Relaxed structures from a DFT study of ClF3 adsorbed on α-cristobalite SiO2(101) with 2.4 OSiMe3 and 2.4 OH per nm²

They can include metastable forms and reference structures, such as a clean host or a free molecule. Learned potentials proposed many of the starting structures, and made any amorphous part.

A slab (C12ClF3H48O64Si36), relaxed in r2SCAN+rVV10 with the first 40 atoms held:
164
Lattice="12.8567 0 0 -2.0524 12.6918 0 0 0 33" pbc="T T F"
H 7.08 2.814 5
H 3.353 5.987 5
H -0.375 9.16 5
H 8.755 12.333 5
H 1.73 0.184 5.474
H 10.859 3.357 5.474
H 7.132 6.53 5.474
H 3.405 9.703 5.474
O 5.86 1.102 6.332
O 2.133 4.275 6.332
O 11.262 7.448 6.332
O 7.535 10.621 6.332
Si 6.589 2.542 6.355
Si 2.862 5.715 6.355
Si -0.866 8.888 6.355
Si 8.264 12.061 6.355
Si 2.254 0.294 6.843
O 9.267 0.518 6.773
Si 11.383 3.467 6.843
O 5.539 3.691 6.773
Si 7.656 6.64 6.843
O 1.812 6.864 6.773
Si 3.929 9.813 6.843
O 10.941 10.037 6.773
O 0 2.816 6.898
O 9.129 5.989 6.898
O 5.402 9.162 6.898
O 1.675 12.335 6.898
Si 5.232 0.017 7.345
O 2.383 1.84 7.29
Si 1.505 3.19 7.345
O 11.512 5.013 7.29
Si 10.634 6.363 7.345
O 7.785 8.186 7.29
Si 6.907 9.536 7.345
O 4.058 11.358 7.29
O 7.806 2.577 7.414
O 4.078 5.75 7.414
O 0.351 8.923 7.414
O 9.48 12.096 7.414
Si 9.104 1.723 7.833
Si 5.377 4.891 7.843
Si 1.651 8.066 7.842
O 10.411 2.671 7.866
O 6.681 5.844 7.865
O 2.953 9.021 7.866
Si 10.777 11.235 7.853
O -0.773 12.188 7.866
O 5.266 0.649 8.83
O 1.541 3.801 8.848
O 10.676 6.999 8.832
O 6.915 10.157 8.845
O 8.882 1.125 9.307
O 5.179 4.275 9.32
O 1.463 7.465 9.327
O 10.577 10.643 9.343
O 9.593 5.074 10.209
O 2.098 11.437 10.234
Si 4.832 0.215 10.319
O 0.497 1.892 10.294
Si 10.238 6.554 10.322
O 5.849 8.238 10.251
Si 6.485 9.721 10.345
Si 1.133 3.377 10.353
O 11.102 0.577 10.638
Si 9.606 1.167 10.744
O 7.381 3.728 10.714
Si 5.879 4.316 10.775
O 3.636 6.926 10.772
Si 2.14 7.517 10.792
O -0.129 10.102 10.787
Si -1.643 10.677 10.829
O 3.727 1.234 10.902
O 0.029 4.397 10.948
O 9.134 7.575 10.908
O 5.391 10.743 10.961
Si 8.872 4.061 11.247
O 6.108 0.254 11.294
Si 12.551 0.892 11.285
O 9.707 2.679 11.32
O 2.411 3.442 11.338
O 5.973 5.836 11.32
O 11.515 6.588 11.306
Si 5.138 7.222 11.296
O 2.202 9.043 11.341
O 7.763 9.768 11.325
Si 1.377 10.418 11.254
O -1.552 12.188 11.404
O 8.73 0.253 11.729
O 5.004 3.405 11.773
O 1.25 6.621 11.784
O 10.332 9.758 11.815
Si 3.645 2.534 11.863
Si -0.093 5.726 11.865
Si 8.98 8.865 11.88
Si 5.311 12.091 11.853
O 8.897 4.676 12.747
O 12.444 1.5 12.783
O 5.213 7.806 12.795
O 1.425 11.051 12.774
H 12.075 2.381 12.896
H 8.361 5.454 12.928
H 1.044 11.92 12.953
H 4.502 8.332 13.186
O 3.419 2.033 13.375
O -0.305 5.317 13.403
O 8.7 8.376 13.376
O 5.109 11.807 13.422
H 7.697 2.243 13.453
H -0.107 8.322 13.571
H 3.418 5.11 13.871
H 11.03 8.075 13.862
H 6.044 1.905 13.968
H 6.665 6.162 14.143
H 9.949 0.72 14.196
F 3.104 8.744 14.2
H 6.26 9.848 14.192
C 7.091 1.851 14.273
C -0.839 7.973 14.307
H 4.964 4.412 14.365
H 0.783 3.433 14.464
C 3.913 4.517 14.646
Si 7.606 0.11 14.697
Si 3.162 2.821 14.831
Si -0.421 6.226 14.802
Si 7.963 8.145 14.847
H 7.827 11.77 14.825
C 9.457 0.078 14.929
Cl 2.111 10.064 14.863
H 0.959 1.775 15.039
H 8.144 5.636 14.993
C 7.355 6.388 14.96
H 7.234 2.526 15.122
H 1.984 6.737 15.099
C 6.529 9.303 15.095
C 1.333 2.795 15.155
H -0.788 8.649 15.163
H 10.211 5.276 15.293
H 5.643 8.748 15.413
H 3.872 5.088 15.575
F 1.15 11.297 15.594
C 1.194 6.307 15.716
C 11.163 5.336 15.822
H 9.724 0.45 15.923
H 6.779 6.284 15.885
H 6.766 10.03 15.873
H 11.507 4.312 15.992
H 5.082 1.906 16.133
H 1.531 5.34 16.085
H 9.62 9.504 16.077
H 3.57 12.267 16.071
C 3.996 1.899 16.209
H 1.111 3.119 16.175
H 10.039 7.792 16.196
C 9.21 8.496 16.184
C 4.649 12.17 16.194
H 3.659 0.863 16.26
F 2.486 9.516 16.349
H 4.876 11.121 16.389
H 1.062 6.965 16.582
H 10.995 5.797 16.797
H 6.977 0.052 17.082
H 3.728 2.377 17.156
H 8.711 8.445 17.156

A slab (C12ClF3H48O64Si36), relaxed in r2SCAN+rVV10 with the first 40 atoms held:
164
Lattice="12.8567 0 0 -2.0524 12.6918 0 0 0 33" pbc="T T F"
H 7.08 2.814 5
H 3.353 5.987 5
H -0.375 9.16 5
H 8.755 12.333 5
H 1.73 0.184 5.474
H 10.859 3.357 5.474
H 7.132 6.53 5.474
H 3.405 9.703 5.474
O 5.86 1.102 6.332
O 2.133 4.275 6.332
O 11.262 7.448 6.332
O 7.535 10.621 6.332
Si 6.589 2.542 6.355
Si 2.862 5.715 6.355
Si -0.866 8.888 6.355
Si 8.264 12.061 6.355
Si 2.254 0.294 6.843
O 9.267 0.518 6.773
Si 11.383 3.467 6.843
O 5.539 3.691 6.773
Si 7.656 6.64 6.843
O 1.812 6.864 6.773
Si 3.929 9.813 6.843
O 10.941 10.037 6.773
O 0 2.816 6.898
O 9.129 5.989 6.898
O 5.402 9.162 6.898
O 1.675 12.335 6.898
Si 5.232 0.017 7.345
O 2.383 1.84 7.29
Si 1.505 3.19 7.345
O 11.512 5.013 7.29
Si 10.634 6.363 7.345
O 7.785 8.186 7.29
Si 6.907 9.536 7.345
O 4.058 11.358 7.29
O 7.806 2.577 7.414
O 4.078 5.75 7.414
O 0.351 8.923 7.414
O 9.48 12.096 7.414
Si 9.104 1.723 7.833
Si 5.377 4.891 7.843
Si 1.651 8.066 7.842
O 10.411 2.671 7.866
O 6.681 5.844 7.865
O 2.953 9.021 7.866
Si 10.777 11.236 7.852
O -0.773 12.188 7.866
O 5.268 0.65 8.83
O 1.542 3.801 8.848
O 10.675 6.999 8.833
O 6.915 10.159 8.844
O 8.883 1.125 9.308
O 5.178 4.274 9.319
O 1.466 7.463 9.326
O 10.579 10.643 9.343
O 9.588 5.075 10.206
O 5.841 8.243 10.245
O 2.09 11.447 10.236
Si 4.829 0.222 10.318
O 0.495 1.897 10.296
Si 10.234 6.555 10.322
Si 6.481 9.724 10.343
Si 1.131 3.381 10.354
O 11.101 0.578 10.642
Si 9.606 1.168 10.745
O 7.379 3.727 10.716
Si 5.879 4.321 10.774
O 3.634 6.922 10.782
Si 2.14 7.52 10.793
O -0.131 10.101 10.794
Si -1.643 10.679 10.83
O 3.728 1.246 10.896
O 0.028 4.403 10.945
O 9.13 7.576 10.908
O 5.388 10.748 10.955
Si 8.87 4.062 11.246
O 6.104 0.258 11.296
Si 12.551 0.895 11.287
O 9.707 2.681 11.32
O 2.407 3.447 11.342
O 5.978 5.842 11.313
O 11.508 6.588 11.31
Si 5.138 7.226 11.295
O 2.207 9.048 11.332
O 7.757 9.767 11.326
Si 1.377 10.421 11.256
O -1.552 12.191 11.404
O 8.727 0.257 11.73
O 5 3.417 11.777
O 1.243 6.631 11.785
O 10.328 9.761 11.813
Si 3.644 2.542 11.863
Si -0.096 5.73 11.866
Si 8.977 8.867 11.879
Si 5.307 12.094 11.852
O 8.897 4.679 12.746
O 12.446 1.502 12.785
O 5.223 7.817 12.79
O 1.429 11.048 12.778
H 12.083 2.385 12.899
H 8.359 5.457 12.926
H 1.059 11.921 12.96
H 4.499 8.312 13.198
O 3.422 2.037 13.374
O -0.303 5.32 13.405
O 8.702 8.383 13.378
O 5.104 11.808 13.421
H 7.713 2.246 13.459
H -0.1 8.327 13.57
H 3.428 5.114 13.869
H 11.037 8.081 13.862
H 6.059 1.911 13.973
H 6.668 6.17 14.145
H 9.954 0.776 14.236
F 3.095 8.716 14.191
H 6.246 9.836 14.191
C 7.105 1.853 14.277
C -0.832 7.979 14.306
H 4.973 4.414 14.364
H 0.791 3.44 14.467
C 3.922 4.52 14.644
Si 7.616 0.107 14.693
H 7.842 11.772 14.699
Si 3.17 2.825 14.83
Si -0.415 6.232 14.802
Si 7.968 8.152 14.849
C 9.47 0.064 14.908
Cl 2.134 10.059 14.862
H 0.966 1.781 15.04
H 8.148 5.644 14.993
C 7.359 6.395 14.962
H 7.251 2.523 15.13
H 1.992 6.736 15.093
C 6.538 9.315 15.101
C 1.342 2.8 15.157
H -0.78 8.656 15.162
H 10.214 5.293 15.309
H 5.66 8.766 15.453
H 3.881 5.092 15.573
F 1.205 11.31 15.6
C 1.202 6.31 15.713
C 11.171 5.347 15.83
H 9.746 0.335 15.931
H 6.784 6.29 15.887
H 6.792 10.062 15.854
H 11.51 4.32 15.996
H 5.093 1.91 16.128
H 1.537 5.342 16.082
H 9.631 9.508 16.075
H 3.589 12.272 16.086
C 4.007 1.905 16.208
H 1.12 3.123 16.177
H 10.044 7.795 16.196
C 9.217 8.501 16.184
C 4.67 12.171 16.198
H 3.669 0.868 16.261
F 2.521 9.51 16.344
H 4.894 11.121 16.39
H 1.075 6.969 16.578
H 11.014 5.807 16.807
H 7.011 0.052 17.083
H 3.742 2.384 17.155
H 8.72 8.453 17.157

A slab (C12ClF3H48O64Si36), relaxed in r2SCAN+rVV10 with the first 40 atoms held:
164
Lattice="12.8567 0 0 -2.0524 12.6918 0 0 0 33" pbc="T T F"
H 7.08 2.814 5
H 3.353 5.987 5
H -0.375 9.16 5
H 8.755 12.333 5
H 1.73 0.184 5.474
H 10.859 3.357 5.474
H 7.132 6.53 5.474
H 3.405 9.703 5.474
O 5.86 1.102 6.332
O 2.133 4.275 6.332
O 11.262 7.448 6.332
O 7.535 10.621 6.332
Si 6.589 2.542 6.355
Si 2.862 5.715 6.355
Si -0.866 8.888 6.355
Si 8.264 12.061 6.355
Si 2.254 0.294 6.843
O 9.267 0.518 6.773
Si 11.383 3.467 6.843
O 5.539 3.691 6.773
Si 7.656 6.64 6.843
O 1.812 6.864 6.773
Si 3.929 9.813 6.843
O 10.941 10.037 6.773
O 0 2.816 6.898
O 9.129 5.989 6.898
O 5.402 9.162 6.898
O 1.675 12.335 6.898
Si 5.232 0.017 7.345
O 2.383 1.84 7.29
Si 1.505 3.19 7.345
O 11.512 5.013 7.29
Si 10.634 6.363 7.345
O 7.785 8.186 7.29
Si 6.907 9.536 7.345
O 4.058 11.358 7.29
O 7.806 2.577 7.414
O 4.078 5.75 7.414
O 0.351 8.923 7.414
O 9.48 12.096 7.414
Si 9.104 1.723 7.834
Si 5.377 4.891 7.843
Si 1.651 8.066 7.842
O 10.411 2.671 7.866
O 6.681 5.844 7.865
O 2.953 9.021 7.866
Si 10.777 11.236 7.852
O -0.773 12.188 7.866
O 5.263 0.652 8.829
O 1.544 3.803 8.847
O 10.677 6.997 8.833
O 6.916 10.156 8.845
O 8.882 1.126 9.309
O 5.178 4.276 9.32
O 1.462 7.465 9.326
O 10.578 10.644 9.343
O 9.592 5.073 10.21
O 2.101 11.439 10.237
Si 4.831 0.218 10.318
O 0.498 1.892 10.289
Si 10.238 6.553 10.323
O 5.85 8.237 10.252
Si 6.485 9.721 10.345
Si 1.133 3.377 10.351
O 11.102 0.58 10.64
Si 9.605 1.166 10.747
O 7.379 3.731 10.716
Si 5.877 4.318 10.776
O 3.634 6.925 10.771
Si 2.138 7.516 10.792
O -0.128 10.106 10.787
Si -1.641 10.679 10.829
O 3.726 1.235 10.903
O 0.028 4.397 10.943
O 9.135 7.575 10.907
O 5.389 10.743 10.956
Si 8.87 4.061 11.249
O 6.112 0.261 11.287
Si 12.553 0.895 11.283
O 9.703 2.678 11.324
O 2.409 3.441 11.339
O 5.97 5.837 11.322
O 11.513 6.585 11.311
Si 5.135 7.224 11.297
O 2.202 9.042 11.339
O 7.762 9.767 11.327
Si 1.379 10.418 11.256
O -1.552 12.191 11.405
O 8.731 0.25 11.732
O 5.002 3.407 11.775
O 1.248 6.621 11.784
O 10.334 9.759 11.813
Si 5.308 12.092 11.849
Si 3.644 2.535 11.864
Si -0.094 5.723 11.865
Si 8.983 8.866 11.879
O 8.897 4.679 12.749
O 12.45 1.508 12.78
O 5.207 7.817 12.791
O 1.428 11.046 12.777
H 12.082 2.39 12.89
H 8.353 5.451 12.932
H 1.058 11.919 12.959
H 4.476 8.302 13.199
O 3.419 2.034 13.376
H 7.703 2.239 13.433
O -0.301 5.307 13.402
O 8.71 8.38 13.377
O 5.095 11.808 13.417
H -0.103 8.305 13.593
H 3.376 5.112 13.869
H 11.029 8.067 13.864
H 6.059 1.911 13.981
H 6.655 6.18 14.112
F 3.081 8.703 14.201
H 6.224 9.805 14.155
H 9.951 0.887 14.343
C 7.111 1.852 14.265
C -0.845 7.956 14.318
H 4.937 4.437 14.351
H 7.855 11.826 14.448
H 0.775 3.409 14.483
C 3.886 4.527 14.64
Si 7.624 0.108 14.682
Si 3.161 2.82 14.832
Si -0.439 6.205 14.806
Si 7.961 8.153 14.842
C 9.486 0.05 14.867
C 7.33 6.402 14.943
Cl 2.129 10.057 14.863
H 0.969 1.748 15.044
H 8.113 5.646 14.994
H 7.275 2.527 15.11
C 6.553 9.341 15.083
C 1.334 2.771 15.167
H 10.187 5.244 15.248
H 1.957 6.724 15.15
H -0.798 8.626 15.18
H 5.69 8.822 15.509
H 3.845 5.097 15.569
F 1.207 11.318 15.594
C 1.16 6.279 15.749
C 11.129 5.303 15.796
H 6.845 10.132 15.775
H 9.788 0.105 15.916
H 6.734 6.303 15.855
H 11.473 4.279 15.963
H 5.102 1.931 16.122
H 1.498 5.309 16.108
H 9.632 9.477 16.09
H 3.606 12.276 16.083
C 4.017 1.913 16.207
H 1.113 3.084 16.19
H 10.019 7.758 16.208
C 9.203 8.477 16.191
C 4.687 12.185 16.197
H 3.691 0.873 16.265
F 2.511 9.513 16.348
H 4.921 11.142 16.41
H 1.01 6.924 16.621
H 10.941 5.754 16.772
H 7.021 0.085 17.072
H 3.752 2.392 17.154
H 8.695 8.432 17.158

A slab (C12ClF3H48O64Si36), relaxed in r2SCAN+rVV10 with the first 40 atoms held:
164
Lattice="12.8567 0 0 -2.0524 12.6918 0 0 0 33" pbc="T T F"
H 7.08 2.814 5
H 3.353 5.987 5
H -0.375 9.16 5
H 8.755 12.333 5
H 1.73 0.184 5.474
H 10.859 3.357 5.474
H 7.132 6.53 5.474
H 3.405 9.703 5.474
O 5.86 1.102 6.332
O 2.133 4.275 6.332
O 11.262 7.448 6.332
O 7.535 10.621 6.332
Si 6.589 2.542 6.355
Si 2.862 5.715 6.355
Si -0.866 8.888 6.355
Si 8.264 12.061 6.355
Si 2.254 0.294 6.843
O 9.267 0.518 6.773
Si 11.383 3.467 6.843
O 5.539 3.691 6.773
Si 7.656 6.64 6.843
O 1.812 6.864 6.773
Si 3.929 9.813 6.843
O 10.941 10.037 6.773
O 0 2.816 6.898
O 9.129 5.989 6.898
O 5.402 9.162 6.898
O 1.675 12.335 6.898
Si 5.232 0.017 7.345
O 2.383 1.84 7.29
Si 1.505 3.19 7.345
O 11.512 5.013 7.29
Si 10.634 6.363 7.345
O 7.785 8.186 7.29
Si 6.907 9.536 7.345
O 4.058 11.358 7.29
O 7.806 2.577 7.414
O 4.078 5.75 7.414
O 0.351 8.923 7.414
O 9.48 12.096 7.414
Si 9.104 1.722 7.836
Si 5.377 4.892 7.845
Si 1.648 8.068 7.837
O 10.41 2.672 7.866
O 6.681 5.845 7.866
O 2.956 9.016 7.866
Si 10.779 11.235 7.855
O -0.774 12.191 7.865
O 5.263 0.627 8.841
O 10.669 7.004 8.827
O 6.947 10.16 8.838
O 1.518 3.801 8.853
O 8.892 1.123 9.314
O 5.181 4.293 9.329
O 1.423 7.473 9.315
O 10.606 10.639 9.349
O 9.643 5.061 10.233
O 5.889 8.218 10.228
Si 4.843 0.186 10.337
O 0.52 1.882 10.318
Si 10.269 6.55 10.323
Si 6.517 9.704 10.325
O 2.129 11.404 10.274
Si 1.145 3.371 10.369
O 3.651 6.911 10.618
O 11.117 0.59 10.651
O 7.394 3.773 10.696
Si 2.158 7.506 10.748
Si 9.615 1.16 10.753
Si 5.882 4.324 10.784
O -0.1 10.093 10.825
Si -1.611 10.666 10.838
O 3.748 1.214 10.922
O 9.157 7.552 10.927
O 5.402 10.714 10.918
O 0.042 4.364 11.02
Si 5.111 7.218 11.237
O 6.141 0.241 11.296
Si 12.569 0.884 11.306
O 9.684 2.665 11.347
O 2.448 3.44 11.319
Si 8.882 4.064 11.259
O 11.571 6.604 11.268
O 2.246 9.011 11.338
O 7.777 9.75 11.324
Si 1.41 10.397 11.323
O 5.932 5.835 11.373
O -1.544 12.177 11.419
O 8.755 0.22 11.734
O 5.036 3.379 11.773
O 1.315 6.58 11.752
O 10.343 9.751 11.812
Si 5.337 12.054 11.823
Si 3.666 2.524 11.865
Si -0.06 5.74 11.872
Si 9 8.854 11.882
O 5.023 7.841 12.733
O 12.463 1.482 12.809
O 8.885 4.67 12.763
H 4.637 8.717 12.836
O 1.49 10.971 12.838
H 12.098 2.365 12.924
H 8.455 5.516 12.914
H 0.902 11.678 13.117
H -0.066 8.527 13.294
O 3.435 2.066 13.388
O -0.294 5.456 13.437
O 8.698 8.363 13.374
O 5.151 11.657 13.369
H 7.714 2.046 13.642
H 11.134 8.189 13.782
H 5.981 1.776 13.852
H 3.885 5.105 13.972
C -0.691 8.196 14.128
C 6.955 1.659 14.328
H 0.955 3.703 14.377
H 2.281 7.024 14.439
H 6.336 9.861 14.432
H 5.281 4.171 14.507
H 7.007 6.017 14.575
H 9.772 0.103 14.651
C 4.245 4.425 14.748
Si -0.131 6.526 14.719
Si 5.281 12.579 14.748
Si 3.248 2.852 14.848
Si 8.115 8.187 14.916
H -0.61 8.956 14.907
H 5.661 8.342 15.017
H 0.945 2.093 15.101
C 1.428 3.073 15.131
H 8.681 5.73 15.089
C 6.481 9.05 15.146
H 6.983 2.293 15.218
C 7.813 6.376 15.224
C 1.644 6.665 15.251
H 3.053 11.903 15.326
C 7.009 12.517 15.436
H 2.047 5.717 15.603
H 4.245 4.973 15.693
F 0.417 11.353 15.673
H 10.641 5.794 15.848
H 9.635 9.922 15.814
H 7.301 11.545 15.828
C 4.001 11.785 15.863
H 4.243 10.724 15.956
H 1.236 3.513 16.113
C 11.7 5.836 16.106
H 1.722 7.377 16.077
H 10.288 8.317 16.13
C 9.369 8.899 16.095
H 9.163 0.559 16.239
H 3.398 0.815 16.238
H 4.968 1.637 16.187
C 3.892 1.789 16.23
H 6.415 9.464 16.154
H 12.023 4.821 16.346
H 7.463 6.245 16.253
Cl 1.52 10.371 16.59
H 3.923 12.231 16.854
H 11.804 6.443 17.009
H 8.952 8.928 17.105
H 3.663 2.281 17.18
F 0.214 9.598 17.193
F 2.495 9.33 17.559

A slab (C12ClF3H48O64Si36), relaxed in r2SCAN+rVV10 with the first 40 atoms held:
164
Lattice="12.8567 0 0 -2.0524 12.6918 0 0 0 33" pbc="T T F"
H 7.08 2.814 5
H 3.353 5.987 5
H -0.375 9.16 5
H 8.755 12.333 5
H 1.73 0.184 5.474
H 10.859 3.357 5.474
H 7.132 6.53 5.474
H 3.405 9.703 5.474
O 5.86 1.102 6.332
O 2.133 4.275 6.332
O 11.262 7.448 6.332
O 7.535 10.621 6.332
Si 6.589 2.542 6.355
Si 2.862 5.715 6.355
Si -0.866 8.888 6.355
Si 8.264 12.061 6.355
Si 2.254 0.294 6.843
O 9.267 0.518 6.773
Si 11.383 3.467 6.843
O 5.539 3.691 6.773
Si 7.656 6.64 6.843
O 1.812 6.864 6.773
Si 3.929 9.813 6.843
O 10.941 10.037 6.773
O 0 2.816 6.898
O 9.129 5.989 6.898
O 5.402 9.162 6.898
O 1.675 12.335 6.898
Si 5.232 0.017 7.345
O 2.383 1.84 7.29
Si 1.505 3.19 7.345
O 11.512 5.013 7.29
Si 10.634 6.363 7.345
O 7.785 8.186 7.29
Si 6.907 9.536 7.345
O 4.058 11.358 7.29
O 7.806 2.577 7.414
O 4.078 5.75 7.414
O 0.351 8.923 7.414
O 9.48 12.096 7.414
Si 9.103 1.724 7.834
Si 5.374 4.89 7.846
Si 1.65 8.067 7.847
O 10.412 2.67 7.867
O 6.681 5.841 7.866
O 2.956 9.018 7.864
Si 10.776 11.236 7.852
O -0.774 12.188 7.866
O 5.297 0.635 8.834
O 1.535 3.803 8.847
O 10.695 6.978 8.837
O 6.923 10.165 8.84
O 8.863 1.146 9.316
O 5.154 4.288 9.328
O 1.454 7.49 9.339
O 10.564 10.649 9.343
O 9.528 5.097 10.232
O 5.803 8.269 10.236
O 2.058 11.455 10.233
Si 4.804 0.222 10.31
O 0.43 1.924 10.286
Si 1.088 3.4 10.346
Si 10.21 6.562 10.317
Si 6.461 9.741 10.329
O 11.047 0.599 10.677
O 7.319 3.741 10.748
Si 9.558 1.203 10.766
O 3.711 1.294 10.812
Si 5.822 4.341 10.798
O 3.596 6.963 10.807
Si 2.1 7.562 10.82
O 9.107 7.627 10.819
O -0.154 10.118 10.8
Si -1.657 10.699 10.83
O -0.01 4.441 10.914
O 5.365 10.776 10.918
O 6.042 0.252 11.345
Si 12.511 0.917 11.289
Si 8.806 4.091 11.277
O 5.922 5.865 11.336
Si 5.105 7.261 11.299
O 7.72 9.784 11.337
Si 1.343 10.467 11.305
O 9.649 2.713 11.353
O 2.344 3.447 11.36
O 11.447 6.595 11.35
O 2.165 9.081 11.379
O -1.59 12.216 11.394
O 8.665 0.3 11.75
Si 3.594 2.539 11.839
O 4.931 3.451 11.807
O 1.193 6.658 11.792
Si 8.961 8.88 11.83
O 10.298 9.789 11.815
Si 5.271 12.095 11.848
Si -0.134 5.743 11.871
O 12.417 1.523 12.789
O 8.8 4.721 12.775
O 5.217 7.838 12.801
O 1.363 11.139 12.785
H 12.092 2.421 12.905
H 8.315 5.542 12.91
H 1.102 12.062 12.871
H 4.815 8.669 13.079
O 3.367 1.93 13.307
O 8.702 8.294 13.305
O -0.331 5.287 13.401
O 5.127 11.735 13.413
H 7.874 2.247 13.799
H 11.3 8.185 13.767
H 0.208 8.295 13.839
H 6.172 1.805 13.943
H 10.066 0.05 14.195
H 6.502 6.391 14.322
C 7.147 1.726 14.428
H 3.636 4.781 14.423
C -0.683 7.964 14.381
H 0.84 3.306 14.614
F 6.764 9.449 14.598
Si 7.924 8.351 14.748
Si 5.609 12.658 14.687
Si -0.521 6.159 14.816
Si 3.136 2.404 14.89
H 5.089 3.924 14.934
H 9.976 5.473 14.949
Cl 3.169 8.695 14.911
H 0.826 1.577 14.957
H 1.494 10.341 15.017
C 4.018 4.028 15.119
C 7.143 6.727 15.138
C 7.406 12.508 15.073
C 1.311 2.521 15.208
H -0.751 8.572 15.288
H 7.101 2.264 15.379
H 7.882 5.955 15.363
H 1.887 6.2 15.386
H 7.657 11.503 15.406
C 10.829 5.434 15.627
H 9.566 9.898 15.736
C 2.201 9.95 15.741
H 3.281 0.117 15.769
H 4.878 0.862 15.819
H 9.731 0.522 15.862
H 11.011 4.381 15.858
C 0.964 5.964 15.916
F 4.792 12.07 15.94
C 3.816 1.05 15.967
H 6.513 6.846 16.023
C 9.093 8.961 16.039
H 3.885 4.422 16.13
H 2.882 10.727 16.076
H 9.884 8.23 16.211
H 1.122 2.729 16.264
H 1.051 4.965 16.341
H 10.565 5.937 16.56
H 1.697 9.478 16.58
H 5.202 9.557 16.647
H 0.883 6.671 16.747
H 3.665 1.294 17.022
H 8.569 9.116 16.984
H 6.396 10.532 17.549
C 5.669 9.721 17.615
F 6.34 8.554 17.991
H 4.921 9.948 18.375
